Monoclinic Ni2AgS4 from first principles

This crystal was built from Pt2AgS4 (P2/m; itself a constructed crystal) by replacing Pt by Ni.

VASP relaxed the cell in r2SCAN, with PBE PAW potentials (S, Ni, Ag), a 450 eV cutoff, Gaussian smearing of 0.1 eV. A copy was also relaxed with PBEsol (VASP) and the machine-learned potential MACE-MPA-0.

Computing times, on virtual CPUs of a shared Intel Xeon server
Method | k-points | One run
r2SCAN (VASP) | 6×5×5 | not given
r2SCAN (GPAW) | 6×5×5 | 11 min on 8 CPUs
PBEsol (VASP) | 6×5×5 | not given
MACE-MPA-0 | n/a | under 1 s on 1 CPU
PBEsol+DMFT (w2dynamics) | 6×6×6 | not given
One run is the wall time to compute the 14-atom cell from scratch, at fixed geometry with those k-points, plus any analysis of its bands, orbitals and charges, which differs between methods. DMFT's k-points and times are for primitive cells, which can have fewer atoms, and one run covers its bands and all the iterations of its loop.

The properties listed below are for a state with no moment on Ni. The formation energy's elemental references include the S8 molecule. The density of states is a broadened average over interpolated bands, and can be 20% or more from the value at the Fermi level itself.

The crystal is monoclinic, P2/m (No. 10), with a = 6.000 Å, b = 6.957 Å, c = 6.439 Å, β = 117.3°. Its sites are S 2m (0.731, 0, 0.198), 2n (0.773, 1/2, 0.204), 4o (0.299, 0.290, 0.225); Ag 2m (0.211, 0, 0.396); Ni 1b (0, 1/2, 0), 1h (1/2, 1/2, 1/2), 2j (1/2, 0.263, 0).

Property | r2SCAN | PBEsol | MACE-MPA-0
Formation energy (eV/atom) | −0.315 | −0.287 | −0.216
Volume per atom (Å³) | 17.06 | 16.53 | 17.54
Bulk modulus (GPa) | n/a | n/a | 78
Density of states within 0.4 eV of E_F (states/eV per atom) | 0.34 | 0.40 | n/a

It has no band gap in r2SCAN, and the states at the Fermi level are mainly S p and Ni d. Dynamical mean-field theory (PBEsol+DMFT in w2dynamics; U = 8.5 eV and J = 0.93 eV on Ni d; a static U of 3 eV on S p) describes the paramagnet at 600 K. Such results depend on U and J, and some true Mott insulators stay metals. The paramagnet is a Fermi liquid. It has a mass enhancement of 1.1 and no large unscreened d moment.

At 0 K, MACE-MPA-0 finds no imaginary vibration in a supercell of 56 atoms.